Relaxed point defects in RbZn4P3 (P4/mmm)

Each is one defect in a periodic cell, named by the atoms that it adds and removes. Nearby atoms may have rearranged, and its site needn't be the most stable one. Unless it was free, the lattice is the bulk crystal's, which may come from another functional.

Zn in place of one P atom (P23Rb8Zn33, charge -1), relaxed in r2SCAN:
64
Lattice="-8.0673 -8.0673 0 8.0673 -8.0673 0 0 -8.0673 10.1355" pbc="T T T"
Rb 0.001 -8.065 0.039
P -2.072 -14.11 2.131
P 2.063 -14.106 2.141
P -6.01 -10.085 2.144
P 5.999 -10.092 2.13
P -2.014 -10.087 2.232
P 2.005 -10.083 2.234
P 2.003 -6.053 2.23
P -2.01 -6.05 2.225
Zn -0.007 -18.071 3.312
Zn -0.004 -14.225 3.308
Zn -1.915 -16.138 3.537
Zn -4.026 -14.146 3.492
Zn 4.024 -14.138 3.49
Zn -6.063 -12.075 3.475
Zn -2.007 -12.137 3.478
Zn 1.999 -12.13 3.485
Zn 6.054 -12.073 3.472
Zn -4.047 -10.071 3.494
Zn -0.004 -10.112 3.498
Zn 4.045 -10.066 3.492
Zn -2.011 -8.069 3.547
Zn -0.004 -6.028 3.497
Zn 1.922 -16.13 3.569
Zn 2.013 -8.069 3.556
P -0.003 -20.002 5.062
Zn -0.009 -16.133 5.064
P -0.002 -12.268 5.066
P -4.032 -12.1 5.063
P 4.034 -12.099 5.064
P -3.991 -8.067 5.064
P 0.001 -8.065 5.061
P 4.012 -8.068 5.06
Zn -1.919 -16.136 6.585
Zn 1.916 -16.132 6.567
Zn -4.018 -14.128 6.628
Zn 4.027 -14.136 6.629
Zn -6.06 -12.066 6.645
Zn 6.066 -12.07 6.647
Zn -4.041 -10.053 6.635
Zn -0.001 -10.107 6.622
Zn 4.045 -10.063 6.638
Zn -2.003 -8.064 6.576
Zn 2.021 -8.063 6.563
Zn 0.001 -6.023 6.628
Zn -2.006 -12.124 6.655
Zn 2.012 -12.126 6.655
Zn -0.007 -18.048 6.815
Zn -0.001 -14.199 6.823
P -6.053 -14.117 7.89
P 6.061 -14.117 7.897
P -2.004 -10.08 7.9
P 2.007 -10.076 7.894
P -2.068 -18.165 7.998
P 2.064 -18.155 7.986
P -2.065 -14.108 7.993
P 2.068 -14.113 7.986
Rb 0.001 -20.167 10.132
Rb 4.028 -20.159 10.129
Rb -4.037 -16.133 10.134
Rb 4.03 -16.133 10.129
Rb 0 -12.1 10.132
Rb 4.029 -12.106 10.134
Rb 0.003 -8.066 10.087

Zn in place of one P atom (P23Rb8Zn33, charge -3), relaxed in r2SCAN:
64
Lattice="-8.0673 -8.0673 0 8.0673 -8.0673 0 0 -8.0673 10.1355" pbc="T T T"
Rb -0.002 -16.13 0.009
Rb -0.004 -4.006 0.024
P -2.075 -14.036 2.089
P 2.055 -14.038 2.099
P -6.077 -10.075 2.213
P -2.021 -10.052 2.222
P 6.05 -10.084 2.196
P 2.003 -10.047 2.23
P -2.02 -6.058 2.212
P 2.007 -6.056 2.217
Zn -0.008 -14.279 3.383
Zn -1.91 -16.086 3.514
Zn -4.013 -14.161 3.464
Zn 4.001 -14.16 3.46
Zn -6.109 -12.089 3.487
Zn -2.022 -12.112 3.477
Zn 2 -12.112 3.479
Zn 6.086 -12.092 3.484
Zn -0.011 -10.177 3.522
Zn -4.071 -10.089 3.474
Zn 4.057 -10.086 3.476
Zn -0.007 -6.164 3.502
Zn 1.899 -16.088 3.565
Zn -2.03 -8.066 3.565
Zn 2.021 -8.062 3.575
Zn -0.016 -18.096 3.682
Zn -0.02 -16.103 5.063
P -0.008 -12.214 5.063
P -4.031 -12.14 5.064
P 4.021 -12.14 5.063
P -0.008 -8.21 5.063
P -4.016 -8.086 5.061
P 4.029 -8.083 5.061
P -0.01 -4.272 5.065
Zn -0.009 -18.092 6.453
Zn 2.025 -8.06 6.546
Zn -1.914 -16.076 6.592
Zn 1.899 -16.084 6.573
Zn -6.101 -12.084 6.646
Zn -2.011 -12.101 6.649
Zn 2.008 -12.101 6.648
Zn -0.004 -10.167 6.61
Zn 4.064 -10.085 6.646
Zn -2.027 -8.057 6.565
Zn -0.013 -6.159 6.626
Zn -0.015 -14.27 6.732
Zn 4.005 -14.157 6.656
Zn -4.012 -14.148 6.664
Zn 6.094 -12.088 6.65
Zn -4.064 -10.08 6.652
P -2.01 -18.145 7.926
P 2.005 -18.142 7.922
P -6.06 -14.127 7.908
P 6.045 -14.124 7.918
P -2.016 -10.044 7.907
P 2.013 -10.042 7.9
P -2.069 -14.026 8.033
P 2.055 -14.039 8.015
Rb -4.044 -20.098 10.131
Rb -0.004 -20.142 10.104
Rb 4.017 -20.101 10.132
Rb -4.043 -16.109 10.132
Rb -0.002 -16.128 10.117
Rb 4.024 -16.125 10.128

Zn in place of one P atom (P23Rb8Zn33, charge -2, atomic moments summing to 0.6 μB), relaxed in r2SCAN:
64
Lattice="-8.0673 -8.0673 0 8.0673 -8.0673 0 0 -8.0673 10.1355" pbc="T T T"
Rb -0.004 -8.074 0.008
Rb -0.006 -4.025 0.007
P -2.075 -14.086 2.113
P 2.05 -14.081 2.12
P -6.043 -10.092 2.175
P -2.019 -10.075 2.226
P 1.997 -10.073 2.234
P 6.02 -10.098 2.162
P -2.021 -6.063 2.212
P 2.003 -6.065 2.22
Zn -0.014 -14.253 3.359
Zn -0.013 -18.07 3.491
Zn -1.923 -16.123 3.537
Zn -4.021 -14.162 3.477
Zn 4.007 -14.153 3.472
Zn -6.074 -12.092 3.475
Zn -2.013 -12.132 3.476
Zn 1.99 -12.128 3.479
Zn 6.058 -12.09 3.469
Zn -4.058 -10.081 3.482
Zn -0.014 -10.133 3.524
Zn 4.045 -10.081 3.483
Zn -0.01 -6.074 3.499
Zn 1.909 -16.114 3.561
Zn -2.026 -8.069 3.555
Zn 2.006 -8.069 3.562
Zn -0.014 -16.112 5.061
P -0.008 -12.197 5.064
P -4.032 -12.125 5.065
P 4.024 -12.126 5.064
P -4.013 -8.076 5.063
P -0.01 -8.114 5.063
P 4.012 -8.077 5.063
P -0.006 -4.074 5.061
Zn -0.008 -18.063 6.635
Zn -1.92 -16.11 6.583
Zn 1.904 -16.11 6.575
Zn 6.066 -12.087 6.648
Zn -4.049 -10.07 6.64
Zn -0.004 -10.126 6.607
Zn 4.048 -10.077 6.641
Zn -2.02 -8.062 6.573
Zn 2.014 -8.062 6.559
Zn -0.009 -6.068 6.626
Zn 4.007 -14.153 6.655
Zn -4.013 -14.144 6.659
Zn -6.068 -12.085 6.652
Zn -2.002 -12.12 6.659
Zn 1.997 -12.121 6.657
Zn -0.008 -14.247 6.754
P -6.059 -14.131 7.907
P 6.049 -14.126 7.91
P -2.009 -10.067 7.902
P 2.007 -10.064 7.899
P -2.041 -18.163 7.956
P 2.036 -18.158 7.951
P -2.059 -14.077 8.015
P 2.051 -14.083 8.007
Rb -0.004 -20.158 10.119
Rb -4.041 -20.142 10.13
Rb 4.023 -20.136 10.129
Rb -4.04 -16.133 10.131
Rb 4.025 -16.137 10.129
Rb -0.004 -8.074 10.117

Zn in place of one Rb atom (P24Rb7Zn33, charge +1), loosely relaxed in r2SCAN:
64
Lattice="-8.0673 -8.0673 0 8.0673 -8.0673 0 0 -8.0673 10.1355" pbc="T T T"
Rb 0.011 -12.358 0
Zn 6.383 -9.746 0.004
Rb -0.096 -8.172 -0.001
Rb -4.284 -8.075 0.001
Rb 0.268 -4.298 0.01
P -2.036 -14.093 2.201
P -6.015 -10.124 2.207
P -2.004 -10.081 2.171
P 2.001 -10.097 2.185
P 6.108 -10.056 2.214
P -2.007 -6.079 2.176
P 2.026 -14.132 2.254
P 2.028 -6.054 2.303
Zn 3.989 -10.027 3.446
Zn 0.091 -18.1 3.505
Zn 2.033 -16.161 3.481
Zn -2 -16.059 3.501
Zn -4.008 -14.071 3.535
Zn -0.01 -14.096 3.461
Zn 4.056 -14.092 3.482
Zn 6.079 -12.177 3.48
Zn -2.01 -12.078 3.476
Zn 2.028 -12.105 3.515
Zn -3.999 -10.057 3.47
Zn -0.01 -10.065 3.465
Zn -2.007 -8.09 3.483
Zn 2.013 -8.097 3.53
Zn -0.014 -6.044 3.508
Zn -6.026 -12.092 3.563
P -0.014 -20.06 5.045
P -0.005 -16.081 5.047
P 4.107 -11.971 4.997
P -3.987 -16.082 5.05
P 4.081 -16.085 5.086
P -3.96 -11.958 5.139
P -0.018 -12.002 5.091
P -0.003 -8.019 5.09
Zn 2.017 -16.133 6.612
Zn -4.008 -14.085 6.648
Zn 0 -14.096 6.634
Zn 4.068 -14.062 6.591
Zn -6.037 -12.081 6.63
Zn 2.051 -12.073 6.571
Zn 6.07 -12.088 6.65
Zn 0.081 -10.034 6.65
Zn -1.988 -8.003 6.633
Zn -0.014 -18.114 6.664
Zn -2.006 -16.16 6.658
Zn -1.977 -12.176 6.661
Zn 4.068 -10.058 6.666
Zn -4.096 -10.009 6.679
Zn 2.041 -8.08 6.652
Zn -0.004 -6.032 6.675
P 2.043 -14.094 7.841
P -6.036 -14.114 7.878
P 6.038 -14.106 7.928
P -1.976 -10.067 7.929
P 2.052 -10.107 7.928
P -2.007 -18.164 7.96
P 1.994 -18.137 7.955
P -1.999 -14.153 7.956
Rb -3.958 -20.108 10.13
Rb 3.777 -15.886 10.126
Rb -4.171 -12.253 10.13
